Relaxed structures from a DFT study of these cases:
- an O dangling bond (backed by two Al) with F in place of the O near the interface of amorphous Al2O3 on monolayer MoS2
- an O dangling bond (backed by two Al) near the interface of amorphous Al2O3 on monolayer MoS2

They can include metastable forms and reference structures, such as a clean host or a free molecule. Learned potentials proposed many of the starting structures, and made any amorphous part.

A periodic cell (Al60H7Mo16O94S32, charge -1), relaxed in r2SCAN+rVV10:
209
Lattice="12.6898 0 0 0 10.9897 0 0 0 19.6064" pbc="T T T"
S 3.619 1.612 1.506
S 6.787 1.61 1.503
S 9.959 1.611 1.514
S 2.023 4.355 1.535
S 5.199 4.354 1.506
S 8.371 4.358 1.503
S 11.556 4.358 1.505
S 0.45 7.107 1.487
S 3.628 7.099 1.499
S 6.786 7.105 1.508
S 9.951 7.116 1.502
S 2.05 9.847 1.514
S 5.209 9.848 1.5
S 8.37 9.853 1.507
S 11.518 9.855 1.521
S 0.418 1.625 1.586
Mo 11.549 6.199 3.047
Mo 0.432 8.934 3.049
Mo 2.038 0.698 3.068
Mo 5.204 0.69 3.062
Mo 8.368 0.694 3.065
Mo 11.533 0.688 3.088
Mo 3.618 3.44 3.076
Mo 6.787 3.441 3.067
Mo 0.44 3.463 3.106
Mo 9.962 3.453 3.064
Mo 2.035 6.196 3.059
Mo 5.204 6.182 3.067
Mo 8.374 6.188 3.061
Mo 3.635 8.925 3.064
Mo 6.79 8.939 3.068
Mo 9.952 8.941 3.077
S 0.443 1.611 4.644
S 3.623 1.602 4.62
S 6.784 1.61 4.625
S 9.95 1.622 4.623
S 2.04 4.381 4.639
S 5.205 4.352 4.631
S 8.374 4.358 4.625
S 11.535 4.396 4.614
S 0.444 7.11 4.611
S 3.621 7.099 4.626
S 6.79 7.103 4.624
S 9.964 7.105 4.617
S 2.025 9.83 4.582
S 11.549 9.843 4.632
S 5.206 9.854 4.628
S 8.369 9.857 4.634
H 1.958 10.636 6.573
H 8.335 6.983 6.768
H 9.081 2.046 7.097
H 3.224 2.346 7.3
O 2.25 2.651 7.341
O 11.366 3.542 7.335
O 2.289 10.918 7.44
O 10.547 9.172 7.649
O 11.647 6.61 7.685
O 8.516 6.91 7.716
O 12.355 0.661 7.824
O 4.718 2.054 7.772
O 0.755 8.92 7.846
O 9.475 1.673 7.891
O 6.638 4.577 8.017
O 1.071 5.364 8.046
O 3.852 4.804 8.107
Al 12 4.923 8.115
Al 1.351 1.327 8.212
Al 11.282 2.064 8.201
Al 10.228 7.579 8.19
Al 11.998 9.895 8.214
Al 0.777 7.169 8.29
O 2.73 7.591 8.308
Al 5.247 3.618 8.412
O 4.547 9.906 8.435
Al 2.191 4.071 8.466
Al 2.531 9.397 8.467
Al 7.12 6.095 8.616
O 5.614 7.155 8.588
Al 5.155 0.629 8.698
Al 3.956 6.431 8.771
O 6.828 1.082 9.117
O 0.493 2.781 9.179
Al 8.539 1.416 9.403
Al 5.532 8.748 9.384
O 2.365 1.129 9.653
O 11.571 4.873 9.85
O 10.106 7.261 9.898
O 10.896 1.953 9.961
O 0.248 7.34 9.995
O 12.021 9.923 9.999
O 9.367 0.064 10.179
O 5.246 3.391 10.203
O 2.612 3.782 10.155
O 6.904 9.359 10.242
O 2.164 9.679 10.228
O 7.604 6.215 10.314
O 4.854 0.561 10.507
O 3.701 6.179 10.526
Al 1.599 2.398 10.647
O 8.017 2.589 10.64
Al 11.759 3.332 10.695
Al 11.235 0.306 10.826
Al 11.537 6.449 10.761
Al 6.203 1.928 10.889
O 4.652 8.588 10.9
Al 0.59 8.877 10.905
Al 3.117 0.177 10.964
Al 3.987 4.464 11.117
Al 8.231 10.128 11.103
Al 8.934 7.181 11.324
O 0.191 0.919 11.392
Al 3.437 7.568 11.656
O 0.481 3.267 11.828
Al 6.842 5.634 11.79
Al 5.616 9.976 11.773
O 9.174 8.867 11.861
O 7.047 0.211 11.993
O 10.542 3.583 12.029
O 2.612 1.704 12.134
Al 8.833 3.143 12.074
O 10.246 6.275 12.105
O 1.774 7.958 12.135
O 12.574 5.733 12.243
O 5.32 4.988 12.281
O 12.063 8.443 12.307
O 3.894 10.381 12.431
O 10.664 10.853 12.511
O 5.868 2.302 12.649
O 2.874 4.405 12.642
O 7.707 4.34 12.677
O 7.743 6.826 12.738
Al 0.765 1.557 12.925
Al 10.567 9.134 13.038
Al 1.002 4.454 13.095
Al 10.938 4.982 13.103
Al 0.476 7.196 13.137
O 8.832 1.813 13.198
O 6.192 9.059 13.196
O 4.018 7.143 13.332
Al 3.217 2.724 13.627
Al 10.333 1.074 13.721
Al 7.089 1.272 13.664
Al 6.1 3.85 13.703
O 1.435 0.059 13.81
Al 3.174 10.829 13.915
Al 3.384 5.613 14.033
O 12.006 1.597 14.074
O 1.482 2.886 14.134
Al 8.109 5.783 14.125
O 1.559 5.905 14.138
Al 4.938 8.389 14.203
O 12.18 4.382 14.302
O 9.63 4.835 14.311
O 4.348 3.909 14.487
O 9.518 8.655 14.488
O 3.745 1.319 14.679
O 12.118 7.193 14.665
O 6.925 2.675 14.824
O 6.559 5.295 14.809
Al 7.485 9.187 14.83
O 6.939 10.937 14.841
O 11.752 9.787 14.938
O 3.686 9.502 14.962
Al 0.309 10.964 15.139
O 9.797 0.459 15.225
Al 12.575 2.863 15.388
O 6.081 8.178 15.487
Al 0.06 5.68 15.669
O 8.484 6.605 15.732
O 3.621 5.875 15.828
Al 10.139 7.19 15.769
Al 9.902 4.395 16.043
Al 12.578 8.411 16.006
Al 10.057 9.84 16.055
O 10.788 2.856 16.224
O 0.499 1.333 16.268
Al 4.434 4.359 16.256
O 1.198 9.665 16.256
Al 4.093 1.474 16.444
O 11.015 5.716 16.392
O 8.288 9.657 16.445
O 0.667 4.146 16.476
Al 7.028 2.795 16.604
Al 7.094 5.581 16.619
O 0.97 7.023 16.629
Al 2.975 9.572 16.586
Al 9.825 1.432 16.69
Al 6.971 0.012 16.755
O 3.349 3.058 16.824
O 8.342 4.185 16.806
O 10.935 8.388 16.795
O 5.745 1.458 16.873
O 5.921 4.164 17.063
Al 2.651 6.654 17.137
O 3.006 0.268 17.223
O 8.152 1.469 17.174
Al 5.664 8.219 17.236
O 3.636 8.142 17.361
O 10.587 0.054 17.501
Al 1.964 3.862 17.616
O 5.847 9.894 17.582
Al 1.364 0.818 17.69
O 6.368 6.736 17.715
H 11.357 10.939 18.087
O 2.591 5.326 18.239
O 1.507 2.402 18.56
H 0.497 9.922 18.85
O 0.375 10.868 18.752
H 0.99 2.414 19.384

A periodic cell (Al60H7Mo16O94S32, net moment 1 μB), relaxed in r2SCAN+rVV10:
209
Lattice="12.6898 0 0 0 10.9897 0 0 0 19.6064" pbc="T T T"
S 3.607 1.627 1.524
S 6.772 1.625 1.521
S 9.943 1.626 1.527
S 2.009 4.372 1.548
S 5.185 4.369 1.522
S 8.355 4.373 1.518
S 11.539 4.374 1.516
S 0.434 7.122 1.502
S 3.614 7.112 1.515
S 6.771 7.119 1.525
S 9.934 7.13 1.516
S 2.035 9.862 1.534
S 5.196 9.863 1.518
S 8.355 9.868 1.523
S 11.501 9.87 1.535
S 0.404 1.64 1.594
Mo 2.022 0.716 3.084
Mo 5.189 0.706 3.08
Mo 8.354 0.708 3.081
Mo 11.519 0.704 3.1
Mo 0.424 3.479 3.114
Mo 3.603 3.456 3.09
Mo 6.772 3.456 3.083
Mo 9.947 3.468 3.076
Mo 2.02 6.212 3.074
Mo 5.189 6.196 3.084
Mo 8.359 6.202 3.077
Mo 11.534 6.214 3.059
Mo 0.415 8.947 3.066
Mo 3.622 8.938 3.078
Mo 6.776 8.953 3.084
Mo 9.936 8.955 3.091
S 3.607 1.618 4.636
S 6.771 1.624 4.643
S 9.937 1.638 4.635
S 5.189 4.366 4.647
S 8.361 4.372 4.641
S 11.521 4.411 4.624
S 0.428 7.124 4.626
S 3.605 7.113 4.641
S 6.775 7.117 4.64
S 9.95 7.12 4.63
S 2.01 9.845 4.595
S 5.191 9.867 4.643
S 8.355 9.871 4.65
S 11.532 9.859 4.646
S 0.427 1.628 4.656
S 2.022 4.395 4.651
H 1.935 10.652 6.581
H 8.316 6.996 6.767
H 9.019 2.037 7.066
H 3.198 2.343 7.306
O 11.372 3.531 7.33
O 2.227 2.652 7.355
O 2.258 10.925 7.453
O 11.643 6.601 7.686
O 8.504 6.909 7.713
O 10.531 9.165 7.658
O 12.328 0.661 7.835
O 4.7 2.058 7.779
O 9.427 1.675 7.859
O 0.737 8.917 7.859
O 6.634 4.573 8.01
O 3.843 4.806 8.105
Al 11.998 4.913 8.113
O 1.066 5.363 8.058
Al 1.324 1.333 8.228
Al 11.222 2.045 8.161
Al 10.219 7.566 8.18
Al 11.98 9.891 8.22
Al 0.763 7.165 8.296
O 2.716 7.594 8.315
Al 5.238 3.623 8.403
O 4.524 9.914 8.43
Al 2.188 4.073 8.473
Al 2.507 9.399 8.466
Al 7.109 6.092 8.606
O 5.602 7.152 8.579
Al 5.141 0.632 8.695
Al 3.943 6.432 8.765
O 6.811 1.105 9.127
O 0.497 2.789 9.216
Al 8.529 1.435 9.393
Al 5.506 8.746 9.361
O 2.353 1.123 9.663
O 10.867 1.954 9.927
O 11.572 4.855 9.85
O 10.101 7.23 9.888
O 0.234 7.334 10.007
O 12.002 9.92 10.009
O 9.354 0.07 10.152
O 5.25 3.411 10.201
O 2.627 3.787 10.162
O 6.87 9.382 10.218
O 2.149 9.669 10.239
O 7.59 6.215 10.311
O 4.849 0.558 10.51
O 3.693 6.186 10.527
O 8.019 2.602 10.638
Al 1.621 2.409 10.655
Al 11.789 3.297 10.666
Al 11.528 6.422 10.749
Al 11.211 0.317 10.808
Al 6.201 1.949 10.866
O 4.639 8.591 10.886
Al 0.566 8.874 10.911
Al 3.111 0.162 10.956
Al 3.994 4.478 11.116
Al 8.213 10.131 11.059
Al 8.93 7.157 11.299
O 0.148 0.94 11.393
Al 3.406 7.585 11.636
Al 5.613 9.99 11.729
O 0.496 3.268 11.84
Al 6.84 5.639 11.793
O 9.148 8.854 11.801
O 7.055 0.212 11.983
O 10.568 3.558 12.023
O 2.613 1.695 12.142
Al 8.852 3.147 12.062
O 10.235 6.253 12.106
O 1.744 7.96 12.15
O 5.322 4.993 12.296
O 12.566 5.728 12.26
O 12.032 8.446 12.334
O 3.897 10.365 12.425
O 10.632 10.861 12.497
O 5.876 2.312 12.633
O 7.727 4.348 12.681
O 2.873 4.415 12.65
O 7.748 6.83 12.741
Al 0.754 1.558 12.918
Al 10.502 9.144 12.976
Al 1.006 4.453 13.101
Al 10.959 4.957 13.094
Al 0.444 7.199 13.149
O 8.837 1.829 13.206
O 6.203 9.065 13.164
O 4.003 7.159 13.314
Al 7.097 1.28 13.62
Al 3.219 2.733 13.623
Al 10.327 1.069 13.728
Al 6.103 3.85 13.699
O 1.427 0.053 13.795
Al 3.165 10.847 13.889
Al 3.388 5.626 14.024
O 12.01 1.567 14.097
O 1.487 2.877 14.141
Al 8.147 5.762 14.102
O 1.55 5.91 14.16
Al 4.924 8.411 14.16
O 12.196 4.363 14.317
O 9.667 4.816 14.324
O 9.424 8.791 14.439
O 4.353 3.916 14.49
O 3.753 1.325 14.666
O 12.068 7.162 14.702
Al 7.478 9.171 14.687
O 6.904 2.651 14.823
O 6.597 5.285 14.809
O 6.977 10.933 14.803
O 3.709 9.532 14.948
O 11.742 9.781 14.98
Al 0.306 10.962 15.131
O 9.778 0.446 15.237
Al 12.617 2.845 15.397
O 6.075 8.214 15.451
Al 0.103 5.652 15.677
O 8.534 6.612 15.703
O 3.663 5.904 15.814
Al 10.218 7.083 15.806
Al 9.946 4.339 16.045
Al 12.58 8.4 16.026
Al 10.106 9.811 16.01
O 10.831 2.814 16.246
O 1.209 9.634 16.193
O 0.537 1.315 16.275
Al 4.447 4.37 16.258
Al 4.096 1.474 16.421
O 11.063 5.64 16.449
O 8.248 9.659 16.427
O 0.716 4.13 16.486
Al 2.94 9.564 16.536
Al 7.049 2.792 16.591
Al 7.137 5.544 16.59
O 1.004 7.024 16.629
Al 7.049 0.078 16.663
Al 9.869 1.402 16.71
O 3.381 3.052 16.829
O 8.37 4.163 16.785
O 10.914 8.351 16.789
O 5.751 1.371 16.866
O 5.94 4.132 17.051
Al 2.694 6.667 17.129
O 3.035 0.24 17.215
O 8.179 1.473 17.152
Al 5.685 8.14 17.182
O 3.716 8.183 17.329
O 10.589 10.982 17.493
Al 2.005 3.862 17.636
Al 1.396 0.825 17.707
O 6.395 6.688 17.675
O 6.234 9.774 17.657
H 11.361 10.843 18.075
O 2.667 5.331 18.215
O 1.559 2.401 18.58
O 0.36 10.827 18.66
H 0.647 10.101 19.217
H 1.032 2.408 19.4

A periodic cell (Al60H7Mo16O94S32, charge +1), relaxed in r2SCAN+rVV10:
209
Lattice="12.6898 0 0 0 10.9897 0 0 0 19.6064" pbc="T T T"
S 3.638 1.559 1.52
S 6.811 1.557 1.521
S 9.982 1.556 1.534
S 5.222 4.299 1.522
S 8.396 4.303 1.525
S 11.575 4.303 1.525
S 0.468 7.049 1.506
S 3.648 7.043 1.512
S 6.811 7.049 1.523
S 9.975 7.06 1.521
S 2.065 9.795 1.528
S 5.231 9.797 1.514
S 8.395 9.802 1.523
S 11.543 9.803 1.536
S 0.44 1.568 1.603
S 2.046 4.304 1.553
Mo 2.058 0.642 3.082
Mo 5.223 0.638 3.072
Mo 8.389 0.641 3.081
Mo 11.556 0.632 3.105
Mo 0.461 3.408 3.122
Mo 3.64 3.387 3.088
Mo 6.808 3.388 3.081
Mo 9.985 3.395 3.083
Mo 2.058 6.143 3.073
Mo 5.225 6.128 3.076
Mo 8.394 6.135 3.076
Mo 11.568 6.143 3.067
Mo 0.453 8.879 3.062
Mo 3.656 8.871 3.069
Mo 6.81 8.886 3.074
Mo 9.975 8.887 3.089
S 3.646 1.549 4.628
S 6.803 1.556 4.636
S 9.973 1.563 4.637
S 2.065 4.327 4.646
S 5.227 4.302 4.64
S 8.393 4.305 4.637
S 11.557 4.334 4.624
S 3.646 7.047 4.633
S 0.468 7.056 4.621
S 6.808 7.053 4.631
S 9.984 7.053 4.627
S 2.05 9.771 4.588
S 5.226 9.799 4.632
S 8.389 9.801 4.642
S 11.569 9.784 4.642
S 0.468 1.555 4.654
H 1.903 10.614 6.581
H 8.308 7.021 6.773
H 9.138 2.304 7.194
H 3.243 2.358 7.291
O 2.265 2.659 7.314
O 11.364 3.574 7.317
O 2.291 10.921 7.412
O 10.543 9.192 7.638
O 11.642 6.634 7.671
O 8.507 6.929 7.715
O 12.358 0.676 7.811
O 4.72 2.063 7.756
O 0.753 8.938 7.834
O 9.493 1.756 7.902
O 6.639 4.586 8.002
O 1.067 5.381 8.035
O 3.844 4.812 8.097
Al 11.998 4.952 8.111
Al 1.365 1.334 8.184
Al 11.333 2.107 8.229
Al 10.22 7.594 8.183
Al 12.001 9.916 8.206
Al 0.781 7.188 8.287
O 2.726 7.605 8.298
Al 5.241 3.632 8.4
O 4.538 9.919 8.433
Al 2.18 4.075 8.451
Al 2.539 9.411 8.463
Al 7.113 6.104 8.614
O 5.606 7.162 8.582
Al 5.155 0.641 8.694
Al 3.946 6.439 8.764
O 6.823 1.113 9.119
O 0.489 2.785 9.127
Al 8.535 1.458 9.391
Al 5.522 8.755 9.378
O 2.361 1.136 9.638
O 11.559 4.897 9.846
O 10.095 7.28 9.89
O 10.917 1.984 9.987
O 0.24 7.36 9.989
O 12.014 9.942 9.992
O 2.589 3.787 10.146
O 9.366 0.098 10.154
O 5.231 3.409 10.192
O 6.888 9.387 10.234
O 2.163 9.688 10.225
O 7.593 6.226 10.315
O 4.853 0.575 10.503
O 3.684 6.19 10.519
Al 1.571 2.398 10.626
O 8.009 2.618 10.642
Al 11.717 3.383 10.73
Al 11.227 0.328 10.818
Al 11.525 6.479 10.758
Al 6.194 1.955 10.873
O 4.653 8.593 10.902
Al 0.587 8.893 10.902
Al 3.116 0.189 10.956
Al 3.966 4.475 11.106
Al 8.226 10.159 11.072
Al 8.915 7.199 11.31
O 0.201 0.916 11.383
Al 3.422 7.581 11.645
O 0.459 3.269 11.818
Al 6.82 5.656 11.79
O 9.151 8.887 11.836
Al 5.616 9.992 11.755
O 7.05 0.22 11.996
O 2.6 1.711 12.129
Al 8.813 3.171 12.081
O 10.516 3.624 12.052
O 10.23 6.31 12.108
O 1.76 7.973 12.136
O 12.556 5.744 12.243
O 5.303 4.996 12.279
O 12.047 8.455 12.3
O 3.898 10.39 12.427
O 10.648 10.871 12.5
O 5.87 2.319 12.639
O 2.855 4.418 12.637
O 7.696 4.372 12.698
O 7.717 6.855 12.741
Al 0.765 1.559 12.92
Al 10.537 9.145 13.002
Al 0.986 4.463 13.088
Al 10.928 5.024 13.114
Al 0.461 7.21 13.133
O 8.823 1.842 13.21
O 6.19 9.076 13.203
O 4.005 7.157 13.327
Al 7.084 1.286 13.639
Al 3.202 2.741 13.613
Al 10.322 1.087 13.716
Al 6.081 3.865 13.695
O 1.424 0.064 13.813
Al 3.162 10.85 13.898
Al 3.368 5.628 14.028
O 12.002 1.59 14.078
O 1.467 2.894 14.127
Al 8.091 5.804 14.121
O 1.542 5.917 14.141
Al 4.91 8.409 14.195
O 12.168 4.392 14.304
O 9.628 4.896 14.332
O 4.332 3.925 14.482
O 9.48 8.694 14.469
O 3.738 1.337 14.666
O 12.09 7.197 14.666
O 6.892 2.674 14.829
O 6.546 5.306 14.82
Al 7.472 9.173 14.763
O 6.952 10.935 14.829
O 11.735 9.799 14.943
O 3.668 9.524 14.959
Al 0.281 0.003 15.13
O 9.783 0.468 15.224
Al 12.58 2.875 15.384
O 6.051 8.222 15.495
Al 0.062 5.687 15.666
O 8.457 6.647 15.741
O 3.623 5.895 15.83
Al 10.139 7.173 15.766
Al 9.911 4.398 16.048
Al 12.561 8.416 16.001
Al 10.092 9.846 16.02
O 10.79 2.861 16.222
Al 4.432 4.373 16.246
O 0.498 1.347 16.273
O 1.159 9.683 16.268
Al 4.076 1.488 16.425
O 11.016 5.718 16.414
O 8.282 9.696 16.413
O 0.673 4.158 16.475
Al 7.027 2.806 16.603
Al 7.095 5.577 16.61
O 0.975 7.046 16.62
Al 2.917 9.579 16.558
Al 7.004 0.046 16.732
Al 9.833 1.441 16.688
O 3.354 3.071 16.829
O 8.34 4.193 16.797
O 10.914 8.39 16.786
O 5.733 1.414 16.866
O 5.914 4.16 17.069
Al 2.651 6.669 17.136
O 3.008 0.266 17.214
O 8.152 1.482 17.166
Al 5.626 8.206 17.229
O 3.652 8.181 17.352
O 10.59 0.055 17.489
Al 1.966 3.877 17.618
Al 1.363 0.827 17.692
O 6.338 6.723 17.712
O 6.049 9.841 17.68
H 11.345 10.946 18.093
O 2.587 5.346 18.246
O 1.515 2.412 18.569
H 0.475 9.915 18.782
O 0.402 10.872 18.781
H 0.971 2.438 19.372

A periodic cell (Al60H7Mo16O94S32, charge -1), relaxed in r2SCAN+rVV10:
209
Lattice="12.6898 0 0 0 10.9897 0 0 0 19.6064" pbc="T T T"
S 3.616 1.621 1.505
S 6.784 1.62 1.503
S 9.955 1.621 1.514
S 2.019 4.364 1.535
S 5.195 4.363 1.505
S 8.368 4.367 1.504
S 11.552 4.367 1.505
S 0.445 7.116 1.487
S 3.624 7.108 1.498
S 6.783 7.114 1.508
S 9.947 7.125 1.503
S 2.046 9.856 1.513
S 5.206 9.857 1.499
S 8.366 9.862 1.507
S 11.514 9.865 1.521
S 0.413 1.635 1.586
Mo 11.545 6.208 3.047
Mo 0.428 8.943 3.048
Mo 2.034 0.707 3.067
Mo 5.2 0.699 3.061
Mo 8.365 0.704 3.066
Mo 11.529 0.698 3.088
Mo 3.614 3.449 3.075
Mo 0.436 3.473 3.106
Mo 6.783 3.45 3.067
Mo 9.959 3.462 3.065
Mo 2.032 6.205 3.058
Mo 5.2 6.191 3.067
Mo 8.37 6.197 3.062
Mo 3.632 8.934 3.062
Mo 6.786 8.948 3.068
Mo 9.948 8.95 3.077
S 0.44 1.619 4.644
S 3.62 1.611 4.618
S 6.78 1.619 4.625
S 9.946 1.631 4.624
S 2.036 4.39 4.639
S 5.201 4.361 4.63
S 8.37 4.367 4.626
S 11.531 4.405 4.615
S 0.441 7.119 4.611
S 3.617 7.108 4.625
S 6.785 7.113 4.625
S 9.96 7.114 4.617
S 2.021 9.839 4.579
S 5.202 9.863 4.627
S 8.365 9.866 4.634
S 11.545 9.852 4.632
H 1.97 10.627 6.567
H 8.339 6.974 6.768
H 9.113 2.09 7.118
H 3.234 2.344 7.295
O 2.259 2.646 7.333
O 11.364 3.544 7.337
O 2.3 10.909 7.434
O 10.549 9.171 7.649
O 11.648 6.611 7.686
O 8.519 6.905 7.717
O 12.364 0.656 7.825
O 4.724 2.048 7.77
O 0.759 8.917 7.846
O 9.493 1.679 7.901
O 6.64 4.571 8.019
O 1.071 5.36 8.046
O 3.851 4.796 8.108
Al 12 4.924 8.114
Al 1.363 1.318 8.202
Al 11.309 2.07 8.216
Al 10.229 7.579 8.191
Al 12.002 9.893 8.213
Al 0.779 7.166 8.29
O 2.733 7.586 8.306
Al 5.247 3.613 8.412
O 4.553 9.899 8.436
Al 2.188 4.062 8.465
Al 2.536 9.391 8.466
Al 7.123 6.089 8.616
O 5.616 7.148 8.589
Al 5.16 0.622 8.697
Al 3.957 6.424 8.77
O 6.832 1.077 9.117
O 0.497 2.773 9.162
Al 8.541 1.415 9.401
Al 5.536 8.741 9.385
O 2.369 1.123 9.649
O 11.571 4.875 9.851
O 10.106 7.262 9.899
O 10.912 1.953 9.976
O 0.251 7.338 9.994
O 12.024 9.919 9.998
O 9.372 0.067 10.179
O 5.244 3.383 10.202
O 2.606 3.773 10.155
O 6.909 9.354 10.242
O 2.169 9.673 10.226
O 7.606 6.212 10.315
O 4.858 0.555 10.506
O 3.699 6.173 10.525
Al 1.59 2.386 10.642
O 8.018 2.587 10.639
Al 11.748 3.344 10.71
Al 11.244 0.303 10.828
Al 11.538 6.453 10.762
Al 6.204 1.923 10.889
O 4.657 8.581 10.902
Al 0.595 8.875 10.904
Al 3.12 0.173 10.963
Al 3.984 4.456 11.115
Al 8.235 10.128 11.101
Al 8.933 7.182 11.326
O 0.208 0.907 11.39
Al 3.439 7.562 11.655
O 0.476 3.261 11.826
Al 6.84 5.632 11.791
Al 5.619 9.972 11.774
O 9.175 8.867 11.863
O 7.049 0.207 11.992
O 10.534 3.591 12.035
O 2.614 1.7 12.134
Al 8.829 3.141 12.075
O 10.247 6.28 12.108
O 1.776 7.955 12.135
O 12.574 5.729 12.243
O 5.319 4.984 12.278
O 12.066 8.439 12.305
O 3.897 10.377 12.43
O 10.671 10.85 12.511
O 5.87 2.298 12.648
O 2.873 4.401 12.64
O 7.705 4.339 12.68
O 7.741 6.825 12.738
Al 0.769 1.551 12.926
Al 10.571 9.13 13.04
Al 1.001 4.449 13.093
Al 10.936 4.988 13.108
Al 0.479 7.192 13.136
O 8.833 1.81 13.198
O 6.193 9.057 13.199
O 4.019 7.138 13.331
Al 3.217 2.721 13.625
Al 10.334 1.071 13.72
Al 7.089 1.27 13.664
Al 6.099 3.848 13.702
O 1.437 0.056 13.813
Al 3.176 10.827 13.914
Al 3.383 5.609 14.032
O 12.006 1.597 14.07
O 1.481 2.883 14.132
Al 8.105 5.785 14.128
O 1.559 5.9 14.136
Al 4.936 8.385 14.204
O 12.179 4.38 14.301
O 9.628 4.841 14.315
O 4.347 3.906 14.486
O 9.52 8.649 14.489
O 3.747 1.317 14.678
O 12.12 7.19 14.663
O 6.925 2.673 14.824
O 6.555 5.293 14.81
Al 7.481 9.185 14.83
O 6.937 10.935 14.842
O 11.752 9.784 14.935
O 3.685 9.498 14.962
Al 0.31 10.958 15.141
O 9.796 0.456 15.223
Al 12.573 2.86 15.386
O 6.078 8.175 15.489
Al 0.059 5.677 15.669
O 8.478 6.605 15.737
O 3.62 5.871 15.827
Al 10.133 7.188 15.772
Al 9.9 4.393 16.045
Al 12.577 8.405 16.005
Al 10.056 9.836 16.053
O 10.786 2.854 16.223
O 0.497 1.33 16.267
Al 4.433 4.357 16.255
O 1.196 9.66 16.256
Al 4.093 1.472 16.443
O 11.013 5.715 16.392
O 8.287 9.654 16.444
O 0.666 4.143 16.475
Al 7.027 2.792 16.605
Al 7.09 5.579 16.622
O 0.969 7.019 16.629
Al 2.974 9.569 16.586
Al 9.824 1.429 16.688
Al 6.97 0.01 16.755
O 3.348 3.056 16.823
O 8.34 4.184 16.808
O 10.935 8.386 16.794
O 5.744 1.456 16.874
O 5.919 4.16 17.064
Al 2.65 6.651 17.137
O 3.004 0.266 17.221
O 8.151 1.466 17.173
Al 5.661 8.217 17.238
O 3.634 8.14 17.361
O 10.587 0.051 17.499
Al 1.963 3.86 17.615
O 5.846 9.891 17.582
Al 1.362 0.817 17.69
O 6.363 6.733 17.718
H 11.356 10.937 18.086
O 2.589 5.323 18.238
O 1.505 2.401 18.559
O 0.373 10.867 18.752
H 0.494 9.922 18.85
H 0.99 2.413 19.385
